Relaxed structures from a DFT study of the coincidence interface of Mo(110) with Al-terminated α-Al2O3(0001)

They can include metastable forms and reference structures, such as a clean host or a free molecule. Learned potentials proposed many of the starting structures, and made any amorphous part.

A slab (Al32Mo45O48), relaxed in r2SCAN with the first 125 atoms held:
125
Lattice="6.3667 5.1451 0 -5.4572 7.7176 0 0 0 29.8344" pbc="T T F"
Mo 3.48 3.67 6.752
Mo -1.069 8.802 6.757
Mo -1.972 3.675 6.743
Mo -2.881 6.236 6.747
Mo -0.15 6.216 6.744
Mo -3.79 8.807 6.744
Mo 0.765 3.666 6.753
Mo 2.584 6.251 6.753
Mo 5.314 6.259 6.753
Mo 1.672 8.814 6.755
Mo 0.763 11.402 6.76
Mo -0.162 2.372 8.873
Mo 2.585 2.386 8.872
Mo 1.66 4.941 8.881
Mo -1.058 4.954 8.88
Mo 4.397 4.95 8.884
Mo -4.706 7.526 8.872
Mo -1.965 7.53 8.861
Mo 0.762 7.526 8.878
Mo 3.483 7.515 8.879
Mo -0.147 10.1 8.882
Mo 2.585 10.087 8.881
Mo 0.74 3.641 11.12
Mo 3.483 3.681 11.139
Mo -2.904 6.225 11.072
Mo -0.166 6.23 11.124
Mo 2.583 6.241 11.093
Mo 1.644 8.766 11.118
Mo -3.779 8.851 11.094
Mo -1.042 8.856 11.104
Mo 0.75 11.39 11.123
Mo -1.944 3.628 11.155
Mo 5.304 6.227 11.16
Mo 1.568 4.865 13.179
Mo -1.918 7.604 13.176
Mo 2.592 10.097 13.226
Mo 3.469 7.435 13.267
Mo 0.79 7.512 13.289
Mo -4.817 7.738 13.308
Mo -0.111 10.159 13.267
Mo 2.479 2.398 13.356
Mo -1.083 4.825 13.353
Mo 4.316 4.962 13.359
Mo -0.061 2.342 14.443
Mo -3.098 6.588 14.997
Al 1.828 4.403 15.826
Al -0.953 8.276 15.794
Al 3.596 8.89 15.797
Al 0.791 12.661 15.867
O -0.868 1.338 16.332
O 1.103 2.813 16.319
O -1.145 3.95 16.419
O 3.447 4.618 16.415
O 0.903 5.757 16.436
O 2.985 7.373 16.397
O 0.653 8.44 16.436
O -1.869 9.622 16.423
O -3.599 5.146 16.515
O 0.232 11.152 16.479
O -1.641 6.762 16.55
O -3.938 7.714 16.591
Al -0.604 5.454 17.332
Al 3.933 6.127 17.295
Al -3.35 9.312 17.343
Al 1.183 9.919 17.355
Al 1.487 7.193 17.553
Al -1.243 11.055 17.58
Al -0.33 2.738 17.662
Al -3.045 6.578 17.88
O 0.686 1.455 18.597
O 2.655 3.024 18.555
O 0.234 4.283 18.581
O 4.796 4.965 18.55
O 2.514 5.951 18.586
O -0.055 6.86 18.599
O 4.5 7.516 18.584
O 2.046 8.793 18.586
O -0.235 9.797 18.631
O -2.027 5.277 18.658
O -2.507 8.175 18.66
O 1.755 11.362 18.684
Al 1.837 4.418 19.443
Al -0.875 8.264 19.474
Al 3.631 8.882 19.478
Al 0.895 12.779 19.487
Al -0.643 5.511 19.933
Al 3.895 6.155 19.894
Al -3.373 9.381 19.933
Al 1.161 10.025 19.936
O 1.233 3.041 20.792
O -1.326 3.979 20.79
O 3.223 4.627 20.763
O 0.939 5.624 20.81
O 5.475 6.266 20.812
O -1.494 6.894 20.81
O 3.055 7.537 20.789
O -4.061 7.854 20.797
O 0.493 8.489 20.795
O -1.799 9.494 20.842
O 2.745 10.122 20.842
O 0.314 11.405 20.819
Al -0.305 2.728 21.808
Al -3.033 6.588 21.827
Al 1.517 7.229 21.806
Al -1.216 11.09 21.819
Al 1.81 4.465 22.054
Al -0.917 8.327 22.083
Al 3.634 8.97 22.079
Al 0.899 12.825 22.082
O 0.496 1.472 22.943
O 2.315 5.967 22.932
O -1.761 2.602 22.96
O 2.782 3.254 22.958
O 0.31 4.128 22.964
O 4.852 4.773 22.98
O -2.229 5.326 22.959
O -4.491 6.463 22.972
O 0.061 7.103 22.961
O -2.42 7.985 22.985
O 2.131 8.622 22.977
O -0.411 9.829 22.959
Al -0.573 5.551 23.134
Al 3.967 6.197 23.125
Al -3.304 9.415 23.116
Al 1.247 10.05 23.126

A slab (Al32Mo49O48), relaxed in r2SCAN with the first 129 atoms held:
129
Lattice="6.3667 5.1451 0 -5.4572 7.7176 0 0 0 29.8344" pbc="T T F"
Mo 3.19 4.414 6.085
Mo -1.36 9.569 6.083
Mo 1.374 1.849 6.084
Mo -2.258 4.409 6.081
Mo 0.465 4.407 6.083
Mo -3.173 6.995 6.085
Mo -0.44 6.987 6.081
Mo 2.294 6.98 6.09
Mo 5.013 6.986 6.084
Mo 1.377 9.559 6.091
Mo 0.455 12.149 6.087
Mo 0.446 0.568 8.218
Mo -0.432 3.121 8.222
Mo 2.286 3.134 8.219
Mo -1.346 5.696 8.196
Mo 1.39 5.697 8.209
Mo 4.1 5.704 8.237
Mo -2.266 8.29 8.206
Mo 0.465 8.278 8.206
Mo 3.207 8.266 8.219
Mo -0.452 10.86 8.215
Mo 2.278 10.856 8.186
Mo -2.276 4.389 10.389
Mo -3.181 7.006 10.38
Mo -0.433 6.979 10.384
Mo 1.351 9.553 10.41
Mo 1.393 1.844 10.49
Mo 0.486 4.385 10.457
Mo 3.228 4.44 10.49
Mo 2.277 6.99 10.466
Mo 5.025 6.981 10.544
Mo -1.363 9.595 10.471
Mo 0.467 12.148 10.476
Mo -1.327 5.625 12.468
Mo 2.291 10.876 12.495
Mo 2.309 3.171 12.701
Mo 1.438 5.686 12.679
Mo 4.14 5.739 12.734
Mo -2.196 8.219 12.661
Mo 0.41 8.224 12.652
Mo 3.21 8.336 12.747
Mo 0.461 0.599 12.799
Mo -0.414 3.167 12.801
Mo -0.463 10.793 12.773
Mo -3.004 6.706 14.571
Mo 2.01 1.774 14.72
Mo 1.871 7.447 14.651
Mo 1.408 10.035 14.735
Mo -0.481 5.934 14.771
Al -0.108 0.227 15.501
Al -2.489 3.923 15.497
Al 1.936 4.644 15.478
Al -0.855 8.53 15.515
O -4.511 6.519 16.24
O 2.706 3.218 16.314
O -2.031 5.545 16.348
O 0.695 1.641 16.428
O -1.765 2.63 16.427
O 0.292 4.544 16.352
O 4.799 5.074 16.4
O 2.466 6.174 16.377
O -2.44 8.322 16.424
O -0.156 9.998 16.367
O -0.014 7.185 16.5
O 2.163 8.891 16.464
Al -0.252 2.975 17.247
Al 4.263 3.577 17.212
Al -3.04 6.79 17.358
Al 1.551 7.386 17.419
Al 4.027 6.338 17.507
Al 2.146 1.811 17.664
Al -0.558 5.683 17.693
Al 1.215 10.103 17.697
O 3.428 4.709 18.521
O -3.575 5.369 18.539
O -1.741 9.864 18.546
O 0.248 11.425 18.55
O -0.831 1.528 18.568
O 1.148 3.104 18.556
O -1.105 4.116 18.551
O 0.98 6.021 18.617
O -1.603 6.934 18.6
O 2.975 7.564 18.604
O -3.858 7.935 18.566
O 0.704 8.574 18.613
Al -0.02 0.124 19.401
Al -2.707 3.963 19.414
Al 1.854 4.617 19.422
Al -0.911 8.48 19.446
Al 4.301 3.509 19.844
Al -0.24 2.858 19.863
Al -2.978 6.725 19.92
Al 1.59 7.363 19.941
O 0.44 4.39 20.748
O 4.983 5.032 20.73
O 0.61 1.483 20.756
O -1.817 2.763 20.784
O 2.73 3.396 20.774
O -2.126 5.34 20.762
O 2.432 5.976 20.776
O -4.559 6.603 20.782
O -0.008 7.255 20.805
O -2.295 8.253 20.753
O 2.26 8.903 20.752
O -0.312 9.846 20.76
Al 2.142 1.796 21.773
Al -0.585 5.648 21.781
Al 3.967 6.292 21.77
Al 1.229 10.155 21.776
Al 0.029 0.052 22.017
Al -2.701 3.917 22.033
Al 1.847 4.558 22.03
Al -0.884 8.411 22.049
O 1.344 3.053 22.905
O -1.2 4.255 22.938
O 3.35 4.897 22.933
O 0.873 5.776 22.93
O 5.422 6.415 22.91
O -1.394 6.908 22.92
O 3.161 7.555 22.905
O -3.929 8.11 22.93
O 0.622 8.753 22.943
O -1.859 9.633 22.926
O 2.689 10.278 22.928
O 0.432 11.415 22.904
Al -0.313 2.826 23.06
Al 4.233 3.47 23.069
Al -3.048 6.686 23.113
Al 1.508 7.328 23.111

A slab (Al32Mo47O48), relaxed in r2SCAN with the first 127 atoms held:
127
Lattice="6.3667 5.1451 0 -5.4572 7.7176 0 0 0 29.8344" pbc="T T F"
Mo 5.065 4.83 6.301
Mo 4.154 7.4 6.293
Mo 0.524 2.259 6.312
Mo -3.12 4.822 6.306
Mo -0.388 4.833 6.306
Mo 2.337 4.834 6.306
Mo -4.027 7.403 6.302
Mo -1.295 7.414 6.312
Mo 1.431 7.407 6.307
Mo -2.199 9.979 6.295
Mo 0.516 9.982 6.31
Mo -0.388 0.972 8.42
Mo 1.441 3.542 8.423
Mo 4.161 3.546 8.439
Mo -1.295 3.552 8.434
Mo -2.211 6.122 8.429
Mo 0.519 6.117 8.432
Mo 3.249 6.115 8.435
Mo -3.12 8.688 8.446
Mo -0.396 8.691 8.439
Mo 2.347 8.69 8.426
Mo 1.431 11.266 8.421
Mo 0.505 2.268 10.648
Mo -0.375 4.837 10.634
Mo 2.334 4.84 10.672
Mo 5.065 4.811 10.658
Mo -3.114 4.852 10.667
Mo -4.017 7.433 10.673
Mo -1.304 7.392 10.702
Mo 1.429 7.403 10.685
Mo 4.168 7.38 10.664
Mo -2.218 9.987 10.715
Mo 0.533 9.971 10.661
Mo -1.327 3.64 12.848
Mo -0.382 0.959 12.859
Mo 1.434 3.548 12.899
Mo 4.148 3.549 12.886
Mo 0.531 6.127 12.884
Mo 3.286 6.099 12.876
Mo -2.23 6.173 12.857
Mo -3.174 8.718 12.911
Mo -0.461 8.707 12.923
Mo 2.413 8.667 12.889
Mo 1.431 11.257 12.862
Mo -0.15 2.575 14.79
Mo 1.43 7.443 14.831
Mo 0.698 9.919 14.792
Al 1.827 4.392 15.646
Al 3.589 8.949 15.62
Al 0.909 12.743 15.633
Al -1.231 8.195 15.698
O 0.92 5.811 16.345
O -0.896 1.289 16.381
O -1.173 3.886 16.386
O 3.375 4.608 16.413
O -1.656 6.657 16.403
O 2.898 7.411 16.417
O 2.59 10.206 16.374
O 0.245 11.207 16.401
O 1.104 2.919 16.483
O -3.933 7.814 16.464
O 0.509 8.439 16.505
O -1.881 9.63 16.456
Al -0.638 5.459 17.251
Al 3.913 6.095 17.272
Al -3.39 9.305 17.336
Al 1.185 9.976 17.479
Al -3.095 6.572 17.569
Al -1.313 11.064 17.562
Al -0.352 2.739 17.735
Al 1.473 7.208 17.745
O 4.756 4.947 18.544
O 0.644 1.456 18.627
O 2.634 3.014 18.599
O 0.196 4.326 18.566
O -2.081 5.277 18.554
O 2.483 5.942 18.601
O -0.096 6.865 18.592
O 4.446 7.515 18.579
O -2.55 8.149 18.6
O 1.998 8.779 18.628
O -0.262 9.822 18.628
O 1.747 11.359 18.611
Al -0.956 8.267 19.449
Al 0.882 12.762 19.443
Al 1.801 4.402 19.452
Al 3.614 8.919 19.455
Al 2.047 1.656 19.913
Al -0.691 5.524 19.883
Al 3.868 6.156 19.896
Al 1.114 10.02 19.977
O 1.194 3.043 20.786
O -1.364 3.99 20.758
O 3.187 4.633 20.77
O 0.892 5.627 20.801
O 5.438 6.271 20.808
O -1.536 6.892 20.785
O 3.017 7.538 20.788
O -4.098 7.844 20.779
O 0.446 8.484 20.782
O -1.837 9.485 20.825
O 2.716 10.127 20.816
O 0.279 11.41 20.799
Al -0.343 2.73 21.795
Al -3.072 6.588 21.801
Al 1.476 7.227 21.8
Al -1.256 11.093 21.81
Al 1.77 4.468 22.053
Al 6.32 5.111 22.06
Al -0.957 8.325 22.066
Al 3.59 8.969 22.059
O 0.458 1.471 22.932
O -1.799 2.609 22.944
O 2.744 3.251 22.95
O -2.271 5.326 22.934
O 2.276 5.97 22.93
O -0.448 9.83 22.943
O 0.268 4.127 22.954
O 4.818 4.772 22.967
O -4.531 6.461 22.953
O 0.019 7.106 22.951
O -2.459 7.984 22.967
O 2.088 8.631 22.964
Al -0.616 5.552 23.103
Al 3.932 6.199 23.098
Al -3.343 9.412 23.106
Al 1.205 10.054 23.151

A slab (Al32Mo48O48), relaxed in r2SCAN with the first 128 atoms held:
128
Lattice="6.3667 5.1451 0 -5.4572 7.7176 0 0 0 29.8344" pbc="T T F"
Mo 4.57 4.913 6.251
Mo 3.654 7.489 6.258
Mo 2.751 2.346 6.246
Mo 0.021 2.334 6.264
Mo -0.898 4.916 6.26
Mo 1.838 4.904 6.26
Mo -4.53 7.498 6.261
Mo -1.801 7.503 6.259
Mo 0.925 7.49 6.256
Mo 0.02 10.07 6.267
Mo 2.748 10.068 6.255
Mo -1.804 3.627 8.381
Mo 0.939 3.625 8.378
Mo 3.663 3.625 8.395
Mo -2.723 6.206 8.389
Mo 0.018 6.202 8.357
Mo 2.759 6.197 8.379
Mo 5.478 6.197 8.39
Mo -3.629 8.774 8.403
Mo -0.904 8.78 8.378
Mo 1.842 8.779 8.391
Mo 0.922 11.351 8.386
Mo -0.007 2.346 10.633
Mo -0.897 4.909 10.571
Mo 1.848 4.909 10.597
Mo -1.803 7.484 10.616
Mo 0.943 7.521 10.568
Mo 3.664 7.469 10.642
Mo 0.025 10.063 10.642
Mo 2.736 10.078 10.637
Mo 2.736 2.347 10.656
Mo 4.562 4.887 10.651
Mo -4.532 7.508 10.653
Mo 0.089 6.214 12.652
Mo 2.812 6.222 12.837
Mo -0.993 8.722 12.847
Mo 3.628 3.629 12.868
Mo -1.83 3.719 12.877
Mo 0.98 3.658 12.883
Mo -2.795 6.215 12.874
Mo 5.476 6.198 12.863
Mo -3.702 8.726 12.884
Mo 1.854 8.764 12.87
Mo 0.852 11.264 12.922
Mo -0.848 5.385 14.697
Mo -0.365 2.59 14.808
Mo 0.987 7.465 14.863
Mo -0.113 9.745 14.885
Al -2.218 7.995 15.32
Al 1.82 4.293 15.541
Al 0.875 12.686 15.537
Al 3.376 8.946 15.614
O 0.768 5.679 16.228
O -3.842 7.832 16.343
O -1.888 9.578 16.315
O -1.282 3.91 16.42
O 5.458 6.378 16.397
O -1.626 6.634 16.397
O 2.801 7.385 16.397
O 1.053 2.885 16.471
O 3.293 4.579 16.454
O 2.678 10.273 16.54
O 0.208 11.248 16.46
O 0.615 8.521 16.604
Al 3.85 6.095 17.23
Al -3.377 9.355 17.341
Al -0.629 5.49 17.422
Al 1.187 10.031 17.448
Al 4.158 3.393 17.597
Al -3.094 6.534 17.63
Al -0.366 2.722 17.724
Al 1.493 7.357 17.796
O 0.649 1.449 18.616
O 2.633 3.011 18.588
O 0.191 4.315 18.597
O 4.716 4.983 18.572
O 2.444 5.984 18.595
O -0.077 6.884 18.615
O 4.429 7.547 18.583
O -2.544 8.159 18.569
O -0.271 9.862 18.645
O 1.735 11.418 18.635
O -2.054 5.325 18.653
O 2.01 8.858 18.712
Al 1.802 4.421 19.447
Al -0.955 8.309 19.442
Al 3.629 8.942 19.504
Al 0.856 12.791 19.46
Al 2.033 1.666 19.926
Al 3.858 6.185 19.886
Al -0.691 5.555 19.973
Al 1.126 10.051 19.98
O 1.188 3.064 20.79
O -1.363 4.016 20.805
O 3.176 4.655 20.766
O 0.896 5.657 20.827
O 5.432 6.299 20.815
O -1.541 6.932 20.815
O 3.022 7.562 20.816
O -4.1 7.871 20.798
O 0.444 8.512 20.799
O -1.846 9.506 20.823
O 0.277 11.437 20.814
O 2.714 10.166 20.871
Al -0.344 2.753 21.817
Al 4.196 3.4 21.809
Al -3.076 6.618 21.837
Al 1.476 7.259 21.823
Al 1.768 4.497 22.06
Al 6.315 5.135 22.072
Al -0.961 8.349 22.072
Al 3.591 9.002 22.106
O 0.454 1.496 22.946
O 2.273 5.994 22.947
O -0.456 9.858 22.945
O -1.797 2.634 22.977
O 2.74 3.277 22.951
O 0.271 4.155 22.975
O 4.809 4.798 22.97
O -2.264 5.359 22.979
O -4.538 6.494 22.982
O 0.017 7.134 22.972
O -2.46 8.015 22.988
O 2.084 8.657 22.996
Al 2.11 1.723 23.122
Al 3.928 6.225 23.108
Al 1.197 10.084 23.148
Al -0.608 5.58 23.163

A slab (Al32Mo49O48), relaxed in r2SCAN with the first 129 atoms held:
129
Lattice="6.3667 5.1451 0 -5.4572 7.7176 0 0 0 29.8344" pbc="T T F"
Mo 4.114 5.028 6.275
Mo -0.433 10.172 6.271
Mo -0.445 2.458 6.265
Mo 2.286 2.452 6.263
Mo -1.357 5.016 6.26
Mo 1.378 5.025 6.269
Mo -4.983 7.598 6.263
Mo -2.262 7.598 6.263
Mo 0.465 7.594 6.276
Mo 3.19 7.609 6.267
Mo 2.299 10.174 6.269
Mo 1.376 1.17 8.387
Mo -2.261 3.745 8.403
Mo 3.207 3.748 8.394
Mo 0.47 3.753 8.385
Mo -3.159 6.31 8.387
Mo -0.432 6.329 8.391
Mo 2.295 6.315 8.397
Mo 5.009 6.316 8.382
Mo -1.35 8.884 8.387
Mo 1.376 8.883 8.41
Mo 0.48 11.45 8.396
Mo 2.304 2.439 10.587
Mo -0.451 2.451 10.619
Mo -1.35 5.033 10.645
Mo 4.127 5.011 10.61
Mo 1.369 5.054 10.625
Mo -4.993 7.602 10.589
Mo -2.242 7.602 10.634
Mo 0.475 7.616 10.616
Mo 3.193 7.588 10.667
Mo -0.439 10.172 10.658
Mo 2.287 10.166 10.671
Mo 1.319 1.146 12.765
Mo -2.232 3.737 12.838
Mo 3.124 3.712 12.822
Mo 0.515 3.761 12.796
Mo 2.299 6.307 12.837
Mo -3.086 6.392 12.885
Mo -0.392 6.37 12.891
Mo -1.29 8.894 12.889
Mo 0.56 11.486 12.884
Mo 4.997 6.29 12.956
Mo 1.433 8.914 12.98
Mo -0.367 2.6 14.804
Mo -1.279 5.009 14.833
Mo -0.902 11.097 14.77
Mo 2.262 1.921 14.888
Mo 2.52 10.33 14.895
Al 3.105 7.68 15.272
Al 1.789 4.651 15.561
Al -5.403 7.71 15.558
Al -0.813 8.36 15.676
O 2.476 6.18 16.385
O 0.643 1.57 16.456
O 0.169 4.36 16.459
O 4.816 4.862 16.451
O -0.064 7.015 16.534
O 4.554 7.57 16.452
O -2.485 8.342 16.508
O 2.052 8.788 16.475
O 1.795 11.549 16.512
O 2.624 3.287 16.584
O -2.135 5.544 16.585
O -0.307 9.916 16.563
Al -3.055 6.802 17.424
Al 1.442 7.345 17.429
Al -0.387 2.875 17.502
Al 4.215 3.475 17.512
Al -0.663 5.649 17.729
Al 3.946 6.196 17.659
Al 1.22 10.075 17.708
Al 2.107 1.774 17.805
O -0.894 1.437 18.658
O 1.067 3.023 18.704
O -1.185 4.032 18.681
O 3.381 4.686 18.666
O -3.636 5.327 18.699
O 0.92 5.936 18.664
O -1.649 6.915 18.724
O 2.915 7.491 18.666
O -3.91 7.915 18.666
O 0.653 8.523 18.689
O -1.816 9.831 18.739
O 0.191 11.364 18.722
Al 1.778 4.572 19.54
Al 6.318 5.197 19.538
Al 3.567 9.052 19.5
Al -0.945 8.422 19.565
Al -0.3 2.814 20.042
Al 4.266 3.45 20.047
Al -3.021 6.651 20.013
Al 1.531 7.305 19.998
O 0.551 1.426 20.883
O -1.882 2.687 20.899
O 2.668 3.347 20.906
O 0.384 4.341 20.868
O 4.933 4.984 20.871
O -2.173 5.281 20.888
O 2.369 5.923 20.878
O -4.603 6.563 20.912
O -0.05 7.2 20.91
O -2.348 8.195 20.884
O 2.204 8.834 20.857
O -0.356 9.781 20.903
Al 2.089 1.734 21.903
Al -0.639 5.597 21.897
Al 3.908 6.24 21.892
Al 1.184 10.093 21.899
Al 3.617 9.003 22.133
Al 1.793 4.499 22.154
Al 6.342 5.145 22.156
Al -0.937 8.359 22.167
O 1.284 2.997 23.03
O 0.82 5.718 23.045
O 5.365 6.363 23.046
O -1.439 6.854 23.037
O 3.107 7.5 23.02
O 2.64 10.216 23.037
O 0.38 11.359 23.033
O -1.252 4.193 23.053
O 3.297 4.839 23.056
O -3.982 8.057 23.064
O 0.568 8.699 23.066
O -1.911 9.583 23.055
Al -0.37 2.771 23.227
Al 4.183 3.417 23.231
Al -3.097 6.628 23.197
Al 1.453 7.273 23.202

A slab (Al32Mo49O48), relaxed in r2SCAN with the first 129 atoms held:
129
Lattice="6.3667 5.1451 0 -5.4572 7.7176 0 0 0 29.8344" pbc="T T F"
Mo 4.53 6.085 6.246
Mo -0.028 11.226 6.254
Mo 0.891 0.929 6.244
Mo -0.018 3.52 6.25
Mo 2.709 3.511 6.248
Mo -3.669 6.089 6.238
Mo 0.871 8.666 6.246
Mo 3.607 8.673 6.248
Mo -0.946 6.104 6.25
Mo 1.79 6.09 6.252
Mo -1.846 8.662 6.253
Mo -0.927 2.227 8.34
Mo 1.807 2.225 8.384
Mo -1.855 4.813 8.369
Mo 0.885 4.805 8.365
Mo 3.611 4.792 8.382
Mo -2.748 7.379 8.395
Mo -0.037 7.386 8.379
Mo 2.692 7.382 8.361
Mo -0.934 9.945 8.389
Mo 1.782 9.961 8.385
Mo 0.898 12.516 8.372
Mo 3.629 8.686 10.542
Mo 0.895 0.94 10.62
Mo 0 3.534 10.558
Mo 2.708 3.502 10.643
Mo -0.922 6.085 10.624
Mo 1.769 6.103 10.593
Mo 4.518 6.058 10.559
Mo 0.877 8.685 10.642
Mo -3.668 6.098 10.656
Mo -1.855 8.647 10.662
Mo -0.041 11.232 10.652
Mo -0.941 2.216 12.626
Mo 2.742 7.458 12.694
Mo 1.828 2.255 12.919
Mo -1.893 4.78 12.85
Mo 0.909 4.757 12.883
Mo 3.559 4.829 12.866
Mo -2.728 7.422 12.91
Mo -0.091 7.369 12.877
Mo 1.814 9.945 12.895
Mo -0.91 10.024 12.932
Mo 0.95 12.539 12.878
Mo -0.221 2.978 14.786
Mo 1.627 7.201 14.782
Mo -0.628 5.728 14.901
Mo 4.419 6.116 14.891
Mo 0.024 11.499 14.889
Al -4.232 8.072 15.351
Al -2.771 4.05 15.535
Al -1.011 8.556 15.533
Al 1.957 4.482 15.635
O -1.798 2.646 16.385
O -4.559 6.446 16.391
O -2.616 8.228 16.412
O 2.068 8.78 16.427
O 0.634 1.698 16.473
O 0.282 4.427 16.536
O -2.047 5.443 16.534
O 2.467 6.089 16.519
O -0.072 7.169 16.468
O -0.295 9.972 16.492
O 2.697 3.212 16.596
O 4.735 5.006 16.626
Al -3.071 6.708 17.395
Al -0.347 2.848 17.498
Al 4.191 3.486 17.482
Al 1.472 7.379 17.486
Al 1.209 10.13 17.6
Al 2.107 1.81 17.684
Al -0.644 5.584 17.811
Al 3.902 6.175 17.827
O -3.631 5.307 18.625
O -3.9 7.894 18.644
O -0.911 1.465 18.697
O 1.071 3.022 18.731
O -1.183 4.02 18.694
O 0.917 5.963 18.696
O -1.639 6.891 18.677
O 2.919 7.508 18.701
O 0.659 8.543 18.661
O -1.814 9.803 18.695
O 0.184 11.363 18.69
O 3.364 4.661 18.759
Al 6.328 5.184 19.504
Al -0.949 8.432 19.528
Al 3.568 9.078 19.531
Al 1.757 4.549 19.575
Al -0.303 2.796 20.046
Al 4.251 3.448 20.027
Al -3.03 6.688 19.986
Al 1.522 7.312 20.033
O 0.55 1.42 20.89
O -1.888 2.694 20.917
O 2.667 3.338 20.935
O 0.373 4.338 20.884
O 4.931 4.982 20.869
O -2.186 5.29 20.859
O 2.357 5.93 20.905
O -4.605 6.557 20.886
O -0.065 7.201 20.898
O -2.348 8.199 20.862
O 2.199 8.844 20.857
O -0.36 9.782 20.885
Al 2.086 1.736 21.902
Al -0.65 5.598 21.894
Al 3.903 6.234 21.907
Al 1.177 10.102 21.885
Al 6.338 5.149 22.136
Al -0.941 8.361 22.145
Al 3.605 8.998 22.148
Al 1.784 4.499 22.18
O 1.276 2.994 23.047
O 5.362 6.36 23.048
O -1.449 6.856 23.021
O 3.098 7.501 23.036
O 0.564 8.698 23.049
O -1.912 9.575 23.049
O 2.633 10.221 23.031
O 0.376 11.36 23.016
O -1.262 4.198 23.053
O 3.291 4.84 23.075
O 0.805 5.722 23.057
O -3.988 8.055 23.053
Al -0.38 2.771 23.226
Al 4.179 3.413 23.206
Al -3.104 6.631 23.196
Al 1.444 7.274 23.225

A slab (Al32Mo50O48), relaxed in r2SCAN with the first 130 atoms held:
130
Lattice="6.3667 5.1451 0 -5.4572 7.7176 0 0 0 29.8344" pbc="T T F"
Mo 4.331 5.016 6.127
Mo -0.228 10.163 6.133
Mo -0.211 2.449 6.132
Mo 2.498 2.449 6.131
Mo -1.133 5.015 6.138
Mo 1.594 5.018 6.125
Mo -4.774 7.594 6.136
Mo -2.051 7.599 6.131
Mo 0.676 7.591 6.132
Mo 3.413 7.595 6.125
Mo 2.495 10.166 6.13
Mo -0.237 6.305 8.243
Mo 2.502 6.298 8.237
Mo 5.228 6.296 8.247
Mo 1.59 8.886 8.25
Mo -2.048 3.737 8.257
Mo 0.688 3.724 8.273
Mo 3.421 3.725 8.259
Mo -2.955 6.305 8.26
Mo -3.869 8.875 8.275
Mo -1.153 8.881 8.267
Mo 0.684 11.443 8.256
Mo 1.597 4.995 10.45
Mo 0.672 7.587 10.42
Mo -0.229 2.461 10.497
Mo -1.158 5.016 10.514
Mo 4.327 4.994 10.468
Mo -4.774 7.597 10.483
Mo -2.063 7.611 10.53
Mo 3.439 7.588 10.461
Mo -0.241 10.163 10.54
Mo 2.503 10.209 10.504
Mo 2.538 2.444 10.556
Mo 2.518 6.221 12.568
Mo -0.226 6.384 12.6
Mo 1.622 8.847 12.561
Mo 0.734 3.795 12.725
Mo 5.219 6.315 12.661
Mo -3.912 8.779 12.704
Mo 0.701 11.486 12.749
Mo -2.107 3.765 12.813
Mo 3.405 3.691 12.911
Mo -2.962 6.259 12.854
Mo -1.087 8.94 12.962
Mo 1.393 7.325 14.532
Mo -0.288 2.602 14.613
Mo 2.233 1.966 14.807
Mo 1.009 10.11 14.789
Mo -0.627 5.432 14.874
Mo 3.957 6.289 14.918
Al 1.825 4.552 15.618
Al -5.428 7.737 15.567
Al -2.745 3.914 15.667
Al -0.915 8.442 15.708
O 1.766 11.511 16.43
O 0.646 1.6 16.509
O 4.79 5.063 16.528
O -2.067 5.412 16.535
O -0.041 7.016 16.466
O -2.51 8.289 16.503
O 2.675 3.211 16.579
O 2.463 6.077 16.558
O 4.524 7.698 16.551
O 2.054 8.856 16.554
O -0.252 9.94 16.565
O 0.266 4.401 16.655
Al -3.067 6.726 17.336
Al 4.234 3.529 17.395
Al -0.312 2.856 17.506
Al 1.481 7.337 17.481
Al 2.13 1.753 17.789
Al -0.636 5.565 17.83
Al 3.938 6.229 17.826
Al 1.199 10.092 17.783
O -0.877 1.45 18.728
O -1.17 4.002 18.74
O 3.391 4.661 18.709
O -3.613 5.304 18.686
O 0.927 5.956 18.734
O -1.635 6.88 18.68
O 2.918 7.505 18.735
O -3.897 7.867 18.651
O 0.651 8.506 18.696
O -1.785 9.811 18.715
O 0.194 11.384 18.698
O 1.102 2.999 18.754
Al -0.026 0.042 19.556
Al 1.788 4.546 19.575
Al -0.952 8.41 19.558
Al 3.587 9.055 19.571
Al -3.019 6.652 19.986
Al 1.528 7.292 20.05
Al -1.195 11.154 20.012
Al -0.291 2.793 20.063
O 0.564 1.407 20.906
O -1.873 2.68 20.946
O 2.684 3.333 20.932
O 0.391 4.326 20.9
O 4.94 4.968 20.885
O -2.174 5.276 20.894
O 2.378 5.913 20.915
O -4.594 6.547 20.905
O -0.058 7.185 20.924
O -2.341 8.181 20.87
O 2.207 8.827 20.887
O -0.347 9.774 20.896
Al 2.099 1.722 21.912
Al -0.636 5.583 21.917
Al 3.916 6.222 21.926
Al 1.186 10.086 21.907
Al 1.799 4.488 22.184
Al 6.349 5.133 22.164
Al -0.929 8.344 22.164
Al 3.617 8.985 22.18
O -1.435 6.844 23.045
O 0.388 11.345 23.037
O 1.293 2.981 23.052
O -1.248 4.185 23.081
O 3.302 4.827 23.086
O 0.822 5.708 23.071
O 5.376 6.348 23.068
O 3.109 7.485 23.062
O -3.973 8.042 23.069
O 0.573 8.685 23.071
O -1.902 9.562 23.055
O 2.642 10.208 23.057
Al -0.362 2.758 23.241
Al 4.189 3.399 23.208
Al -3.09 6.617 23.212
Al 1.454 7.261 23.249
